Relaxed structures from a DFT study of one Ta atom on free-standing monolayer 1H-MoS2 with Nb in place of one Mo

They can include metastable forms and reference structures, such as a clean host or a free molecule. Learned potentials proposed many of the starting structures, and made any amorphous part.

A slab (Mo26NbS54Ta, net moment 4 μB), relaxed in r2SCAN+rVV10:
82
Lattice="14.2758 8.2421 0 -14.2758 8.2421 0 0 0 17" pbc="T T F"
S 12.658 7.65 6.659
S -3.478 12.668 6.746
S 0.332 12.656 6.689
S 3.177 1.834 6.9
S -3.195 1.875 6.91
S 0.023 1.905 6.891
S -7.903 4.577 6.89
S -4.75 4.598 6.891
S -1.585 4.605 6.89
S 1.588 4.603 6.892
S 4.739 4.577 6.894
S 7.866 4.581 6.912
S -12.643 7.309 6.915
S -9.497 7.332 6.895
S -6.345 7.322 6.892
S -3.163 7.339 6.897
S -0.001 7.336 6.895
S 3.183 7.326 6.891
S 6.338 7.331 6.897
S 9.497 7.331 6.933
S -4.789 10.037 6.91
S 1.622 10.039 6.907
S -7.942 10.071 6.897
S -1.582 10.093 6.943
S 4.78 10.069 6.89
S 7.931 10.078 6.894
S 3.252 12.816 6.907
Mo -1.558 13.727 7.304
Nb 0.004 0.039 8.469
Mo 4.753 2.749 8.456
Mo -4.772 2.777 8.453
Mo -1.593 2.794 8.456
Mo 1.609 2.785 8.456
Mo -9.466 5.499 8.456
Mo -6.332 5.499 8.451
Mo -3.166 5.513 8.453
Mo 0 5.511 8.453
Mo 3.17 5.505 8.452
Mo 6.303 5.499 8.458
Mo 9.434 5.492 8.48
Mo -11.07 8.249 8.462
Mo -7.923 8.241 8.456
Mo -4.769 8.222 8.457
Mo -1.579 8.246 8.462
Mo 1.603 8.224 8.454
Mo 4.763 8.245 8.453
Mo 7.913 8.255 8.461
Mo 11.079 8.291 8.471
Mo -6.376 10.979 8.462
Mo -3.226 10.953 8.479
Mo 0.065 10.975 8.475
Mo 3.216 10.974 8.458
Mo 6.357 10.99 8.453
Mo 1.671 13.701 8.474
Ta -1.556 13.731 9.719
S 3.178 1.84 10.016
S -3.2 1.894 10.006
S 0.024 1.92 10.026
S -7.898 4.576 10.014
S -4.751 4.6 10.012
S -1.586 4.608 10.016
S 1.589 4.606 10.013
S 4.733 4.578 10.016
S 7.845 4.576 10.019
S -12.636 7.315 10.025
S -9.491 7.33 10.021
S -6.347 7.316 10.016
S -3.166 7.33 10.017
S 0.005 7.33 10.017
S 3.184 7.324 10.014
S 6.33 7.333 10.018
S 9.485 7.344 10.01
S -4.803 10.02 10.018
S 1.637 10.023 10.013
S -7.947 10.067 10.019
S -1.58 10.078 10.004
S 4.784 10.067 10.018
S 7.929 10.086 10.017
S 3.271 12.81 10.015
S 12.646 7.692 10.341
S -3.513 12.642 10.276
S 0.37 12.628 10.322

A slab (Mo26NbS54Ta, net moment 2 μB), relaxed in r2SCAN+rVV10:
82
Lattice="14.2758 8.2421 0 -14.2758 8.2421 0 0 0 17" pbc="T T F"
S 0.53 12.657 6.46
S -3.648 12.659 6.683
S -3.168 7.356 6.807
S 0.036 7.366 6.805
S -4.888 10.004 6.835
S 1.795 9.975 6.759
S -1.606 10.245 6.772
S 3.166 1.835 6.891
S -0.012 1.854 6.938
S -4.748 4.587 6.891
S -1.574 4.61 6.857
S 1.608 4.613 6.853
S 4.755 4.582 6.905
S 7.817 4.57 6.926
S -9.506 7.314 6.886
S -6.374 7.298 6.862
S 3.267 7.319 6.881
S -12.68 7.367 6.88
S 4.879 10.042 6.907
S -7.984 10.057 6.88
S 3.342 12.797 6.856
S 6.396 12.783 6.907
S -3.155 1.874 6.952
S 6.432 7.338 6.975
S 7.991 10.027 6.984
S 9.607 7.329 7.113
S -1.658 15.376 7.331
Mo -1.526 12.942 7.437
Mo 0.221 10.943 8.225
Mo -1.569 8.311 8.324
Mo 1.68 13.73 8.32
Mo 1.605 2.815 8.438
Mo -6.33 5.501 8.447
Mo 3.175 5.511 8.439
Mo -3.148 5.556 8.402
Mo 0.016 5.556 8.387
Mo -11.082 8.236 8.45
Mo -7.939 8.23 8.437
Mo -4.776 8.214 8.393
Mo 1.643 8.247 8.387
Mo -3.356 10.961 8.373
Mo 3.259 10.954 8.41
Mo 4.737 2.739 8.454
Mo -4.735 2.807 8.503
Mo -1.587 2.843 8.485
Mo -9.456 5.485 8.452
Mo 6.297 5.491 8.504
Mo 4.812 8.24 8.488
Mo -6.428 10.947 8.455
Mo 6.4 10.982 8.501
Nb 0.057 0.057 8.605
Mo 7.982 8.23 8.583
Mo -4.904 13.601 8.571
Mo 11.149 8.468 8.67
Ta -2.254 14.195 9.528
S -0.152 12.867 9.569
S -1.527 10.166 9.803
S -3.114 7.402 9.924
S -0.01 7.407 9.912
S 1.629 10.076 9.94
S 3.185 12.802 9.949
S 3.156 1.837 9.999
S -7.893 4.59 10.033
S 4.699 4.566 10.027
S -4.722 4.677 10.005
S -1.56 4.707 9.981
S 1.574 4.653 9.981
S -9.496 7.318 10.007
S -6.338 7.326 9.986
S 3.175 7.337 9.996
S -7.982 10.035 10.018
S -4.83 9.974 9.981
S 4.791 10.076 10.034
S 1.678 15.494 10.04
S 0.064 2.028 10.056
S -3.169 2.07 10.135
S 7.77 4.499 10.084
S 6.35 7.318 10.089
S 7.973 10.103 10.089
S 9.623 7.254 10.152
S -3.595 12.484 10.332
S 12.788 7.889 10.54

A slab (Mo26NbS54Ta, net moment 2 μB), relaxed in r2SCAN+rVV10:
82
Lattice="14.2758 8.2421 0 -14.2758 8.2421 0 0 0 17" pbc="T T F"
S -0.033 1.896 5.947
S -12.661 7.322 5.914
S 12.586 7.305 5.895
S 3.154 1.877 5.975
S -4.796 4.591 5.988
S -1.632 4.586 5.991
S 1.556 4.596 5.989
S 4.734 4.586 5.993
S 7.894 4.591 5.98
S -9.514 7.308 5.951
S -6.37 7.332 5.981
S -3.205 7.337 5.986
S -0.034 7.332 5.989
S 3.139 7.335 5.991
S 6.305 7.34 5.988
S 9.462 7.338 5.976
S -7.962 10.09 5.982
S -4.793 10.078 5.978
S -1.613 10.083 5.979
S 1.555 10.082 5.983
S 4.72 10.087 5.986
S 7.89 10.086 5.988
S 11.062 10.093 5.987
S -3.216 12.815 5.964
S 0.007 12.838 5.974
S 3.106 12.848 5.995
S 6.305 12.827 5.987
Ta -0.052 16.444 7.405
Mo -1.642 2.76 7.548
Mo 1.568 2.769 7.536
Mo -6.382 5.505 7.542
Mo -3.211 5.51 7.547
Mo -0.037 5.5 7.548
Mo 3.141 5.504 7.549
Mo 6.315 5.51 7.545
Mo 9.483 5.504 7.53
Mo -7.958 8.25 7.53
Mo 11.051 8.25 7.525
Mo -11.094 8.273 7.484
Mo -4.792 8.251 7.541
Mo -1.619 8.254 7.541
Mo 1.551 8.252 7.544
Mo 4.722 8.256 7.546
Mo 7.891 8.251 7.543
Mo -6.373 11 7.537
Mo -3.207 10.996 7.53
Mo -0.027 11.006 7.533
Mo 3.132 11.003 7.538
Mo 6.305 11 7.545
Mo 9.475 11.002 7.545
Mo -1.614 13.728 7.506
Mo 4.715 13.749 7.538
Mo 1.526 13.804 7.55
Mo 4.747 2.757 7.551
S -0.036 1.842 9.138
S 3.144 1.861 9.149
S -4.8 4.592 9.102
S -1.632 4.593 9.103
S 1.554 4.59 9.102
S 4.738 4.597 9.102
S 7.908 4.591 9.094
S -9.565 7.333 9.08
S -6.382 7.337 9.097
S -3.207 7.344 9.1
S -0.036 7.338 9.1
S 3.137 7.339 9.103
S 6.31 7.342 9.103
S 9.485 7.332 9.093
S -7.941 10.076 9.096
S -4.786 10.086 9.093
S -1.617 10.094 9.091
S 1.55 10.089 9.097
S 4.716 10.092 9.102
S 7.89 10.084 9.1
S 11.049 10.071 9.094
S -3.197 12.829 9.078
S 6.302 12.832 9.097
S -0.04 12.859 9.084
S 3.118 12.852 9.082
S -1.6 15.549 9.069
Nb -12.722 8.248 9.662
S 1.726 14.886 11.105

A slab (Mo26NbS54Ta, net moment 2 μB), relaxed in r2SCAN+rVV10:
82
Lattice="14.2758 8.2421 0 -14.2758 8.2421 0 0 0 17" pbc="T T F"
S -3.356 12.735 6.552
S -3.195 1.864 6.723
S 4.756 4.534 6.723
S -7.955 4.604 6.707
S -4.782 4.631 6.668
S -1.597 4.6 6.683
S 1.589 4.556 6.711
S 7.904 4.578 6.71
S -0.01 7.318 6.677
S 3.195 7.29 6.673
S 6.349 7.306 6.693
S -6.385 7.361 6.718
S -3.187 7.361 6.689
S 9.529 7.369 6.72
S 12.657 7.475 6.685
S 1.599 10.05 6.726
S -7.956 10.067 6.748
S -4.779 10.069 6.706
S -1.543 10.087 6.72
S 4.761 10.067 6.686
S 7.908 10.079 6.674
S 0.153 12.739 6.723
S -0.006 1.844 6.76
S -9.582 7.353 6.794
S -11.126 10.01 6.799
S 3.162 12.826 6.782
S 1.552 15.509 6.896
Mo -1.62 13.706 7.851
Mo -4.803 2.807 8.222
Mo -3.185 5.529 8.234
Mo -0.008 5.503 8.245
Mo 9.5 5.527 8.238
Mo -1.585 8.245 8.25
Mo 1.61 8.187 8.228
Mo 4.767 8.227 8.239
Mo -3.16 10.98 8.231
Mo 6.34 10.991 8.244
Mo -1.62 2.811 8.276
Mo 1.591 2.768 8.311
Mo -9.504 5.497 8.307
Mo -6.357 5.522 8.252
Mo 3.179 5.482 8.257
Mo 6.335 5.485 8.269
Mo -7.948 8.249 8.315
Mo -4.773 8.255 8.264
Mo 7.916 8.254 8.251
Mo 11.068 8.321 8.336
Mo 0.057 10.942 8.341
Mo 3.208 10.95 8.28
Mo -9.528 10.974 8.317
Mo -6.349 10.995 8.278
Mo -11.137 8.222 8.406
Nb 14.189 8.282 8.426
Mo 1.604 13.631 8.442
S -3.028 12.91 9.691
S -3.269 1.982 9.804
S -7.901 4.568 9.822
S -4.772 4.622 9.793
S -1.61 4.639 9.812
S 1.581 4.619 9.826
S 4.754 4.585 9.838
S 7.943 4.597 9.816
S -6.339 7.332 9.835
S -3.176 7.339 9.805
S 0.002 7.32 9.797
S 3.193 7.303 9.8
S 6.339 7.327 9.809
S 9.473 7.342 9.822
S 1.665 9.928 9.814
S 4.794 10.038 9.815
S -4.74 10.091 9.812
S -1.597 10.053 9.82
S 7.919 10.094 9.795
S 3.157 1.852 9.9
S -0.019 1.976 9.894
S -9.502 7.313 9.902
S -7.919 10.085 9.863
S 3.289 12.755 9.88
Ta -0.904 14.153 10.093
S 1.509 15.478 10.059
S 12.454 7.977 10.448
S 0.512 12.349 10.385
